Relaxed surfaces of Nb5WFe11Zr2 (P-6m2)

Miller indices refer to the conventional cell with roughly a = 4.9 Å, c = 13.1 Å. A slab's termination, or an adsorbate's site, needn't be the most stable one. Unless it was free, the lattice is the bulk crystal's, which may come from another functional.

A (0001) slab (11 Fe, 5 Nb, 1 W and 2 Zr atoms, net moment 23.9 μB), relaxed in r2SCAN with the first 7 atoms held:
19
Lattice="4.9332 0 0 -2.4666 4.2722 0 0 0 26.4677" pbc="T T F"
Nb 2.467 1.424 11.465
Fe 0 2.848 12.021
Zr 0 0 12.451
Fe 2.467 0.015 14.048
Fe 1.247 2.128 14.048
Fe 3.687 2.128 14.048
Nb 0 0 15.31
Zr 0 0 7.565
Fe 0 2.848 7.931
Nb 2.467 1.424 8.631
Fe 0 1.417 9.973
Fe -1.24 3.564 9.973
Fe 1.24 3.564 9.973
W 2.467 1.424 16.398
Nb 0 2.848 16.488
Nb 0 0 17.842
Fe 2.467 0.01 18.835
Fe 1.242 2.131 18.835
Fe 3.691 2.131 18.835

A (10-10) slab (33 Fe, 15 Nb, 3 W and 6 Zr atoms, net moment 70.8 μB), relaxed in r2SCAN with the first 19 atoms held:
57
Lattice="4.9332 0 0 0 13.0649 0 0 0 26.4113" pbc="T T F"
Nb 0 1.198 11.788
Fe 2.467 2.46 11.772
Zr 0 4.057 11.788
Zr 0 9.008 11.788
Fe 2.467 10.605 11.772
Nb 0 11.867 11.788
Fe 1.23 6.532 12.498
Fe 3.703 6.532 12.498
Nb 2.467 0 13.212
Fe 2.467 4.487 13.212
Fe 2.467 8.578 13.212
Fe 1.22 2.46 13.931
Fe 3.713 2.46 13.931
Fe 1.22 10.605 13.931
Fe 3.713 10.605 13.931
W 0 0 14.636
Nb 0 5.043 14.636
Fe 2.467 6.532 14.639
Nb 0 8.022 14.636
Zr 2.467 4.139 7.487
Zr 2.467 8.926 7.487
Nb 2.467 1.215 7.632
Fe 0 2.499 7.574
Fe 0 10.566 7.574
Nb 2.467 11.85 7.632
Fe 1.267 6.532 8.314
Fe 3.666 6.532 8.314
Nb 0 0 8.834
Fe 0 4.511 8.929
Fe 0 8.554 8.929
Fe 1.256 2.47 9.657
Fe 3.677 2.47 9.657
Fe 1.256 10.595 9.657
Fe 3.677 10.595 9.657
W 2.467 0 10.35
Nb 2.467 5.023 10.378
Fe 0 6.532 10.397
Nb 2.467 8.042 10.378
Nb 2.467 1.245 16.038
Nb 2.467 11.82 16.038
Fe 0 2.494 16.069
Zr 2.467 4.082 16.061
Zr 2.467 8.983 16.061
Fe 0 10.57 16.069
Fe 1.215 6.532 16.738
Fe 3.719 6.532 16.738
Nb 0 0 17.49
Fe 0 4.51 17.565
Fe 0 8.555 17.565
Fe 1.256 2.5 18.253
Fe 3.677 2.5 18.253
Fe 1.256 10.565 18.253
Fe 3.677 10.565 18.253
W 2.467 0 18.432
Nb 2.467 5.189 18.786
Nb 2.467 7.875 18.786
Fe 0 6.532 19.037

A (10-11) slab (33 Fe, 15 Nb, 3 W and 6 Zr atoms, net moment 69.6 μB), relaxed in r2SCAN with the first 19 atoms held:
57
Lattice="4.9332 0 0 2.4666 13.7457 0 0 0 25.83" pbc="T T F"
Fe 4.933 2.494 11.603
Fe 1.236 4.66 11.561
Fe 3.697 4.66 11.561
W 4.933 11.533 11.562
Fe 1.247 0.344 11.657
Fe 3.687 0.344 11.657
Zr 2.467 7.234 11.655
Fe 4.933 8.757 12.137
Nb 2.467 9.951 12.543
Fe 4.933 6.383 12.875
Nb 2.467 2.58 13.13
Nb 2.467 12.229 13.288
Fe 4.933 3.995 13.596
Fe 4.933 13.433 13.666
Nb 2.467 5.411 14.055
Zr 4.933 1.2 14.177
Fe 3.687 8.086 14.189
Fe 6.18 8.086 14.189
Nb 4.933 10.647 14.269
Zr 4.933 8.573 7.539
Fe 1.248 1.624 7.614
Fe 3.685 1.624 7.614
Fe 2.467 3.781 7.607
Fe 1.21 5.989 7.598
Fe 3.723 5.989 7.598
W 2.467 12.911 7.911
Fe 2.467 10.109 8.046
Nb 4.933 11.21 8.463
Fe 2.467 7.727 8.794
Nb 4.933 3.876 8.898
Nb 4.933 13.483 9.264
Fe 2.467 5.312 9.55
Fe 4.933 1.029 9.608
Nb 4.933 6.74 9.986
Zr 2.467 2.531 10.132
Fe 3.72 9.393 10.105
Fe 6.146 9.393 10.105
Nb 2.467 11.933 10.253
Fe 1.238 3.323 15.612
Fe 3.695 3.323 15.612
W 2.467 10.193 15.621
Fe 2.467 1.161 15.699
Zr 4.933 5.923 15.677
Fe 3.69 12.757 15.737
Fe 6.176 12.757 15.737
Fe 2.467 7.399 16.207
Nb 4.933 8.688 16.584
Fe 2.467 4.989 17
Nb 4.933 1.191 17.112
Nb 4.933 10.993 17.346
Fe 2.467 2.619 17.726
Fe 2.467 12.154 17.766
Nb 4.933 4.014 17.935
Nb 2.467 9.292 18.075
Fe 1.219 6.679 18.201
Fe 3.714 6.679 18.201
Zr 4.933 13.643 18.256

A (10-12) slab (33 Fe, 15 Nb, 3 W and 6 Zr atoms, net moment 70.9 μB), relaxed in r2SCAN with the first 22 atoms held:
57
Lattice="4.9332 0 0 0 15.6109 0 0 0 25.351" pbc="T T F"
Fe 2.467 13.91 10.7
Fe 1.247 5.364 11.075
Fe 3.687 5.364 11.075
Fe 1.23 0.401 11.222
Fe 3.703 0.401 11.222
Nb 2.467 9.598 11.283
Nb 0 7.816 11.82
Zr 0 2.862 11.983
Fe 0 10.663 11.961
Nb 0 13.596 12.196
Fe 2.467 4.207 12.844
Zr 2.467 11.991 12.848
Fe 2.467 1.723 12.939
W 2.467 7.037 13.011
Fe 2.467 14.84 13.014
Nb 0 5.255 13.548
Nb 0 0.478 13.827
Fe 1.247 9.481 13.768
Fe 3.687 9.481 13.768
Fe 0 11.572 14.276
Fe 1.22 3.025 14.651
Fe 3.713 3.025 14.651
Fe 1.22 7.958 7.64
Fe 3.713 7.958 7.64
Fe 1.268 2.665 7.756
Fe 3.666 2.665 7.756
Nb 0 11.458 7.829
Zr 2.467 5.275 8.292
Nb 2.467 10.238 8.359
Fe 2.467 13.025 8.364
Nb 2.467 0.381 8.8
Fe 0 6.535 9.225
Zr 0 14.274 9.204
Fe 0 4.046 9.321
Fe 0 1.51 9.405
W 0 9.45 9.531
Nb 2.467 7.555 9.961
Fe 1.213 11.861 10.205
Fe 3.721 11.861 10.205
Nb 2.467 2.91 10.275
Fe 1.231 13.706 14.781
Fe 3.702 13.706 14.781
Nb 0 7.306 14.854
Nb 2.467 5.47 15.283
Fe 2.467 8.303 15.559
Zr 2.467 0.678 15.673
Nb 2.467 11.203 15.724
W 0 4.669 16.381
Fe 0 1.957 16.502
Zr 0 9.554 16.533
Fe 0 15.034 16.465
Fe 0 12.409 16.574
Nb 2.467 13.568 17.014
Nb 2.467 3.574 17.087
Fe 1.253 6.95 17.278
Fe 3.68 6.95 17.278
Fe 2.467 9.286 17.702
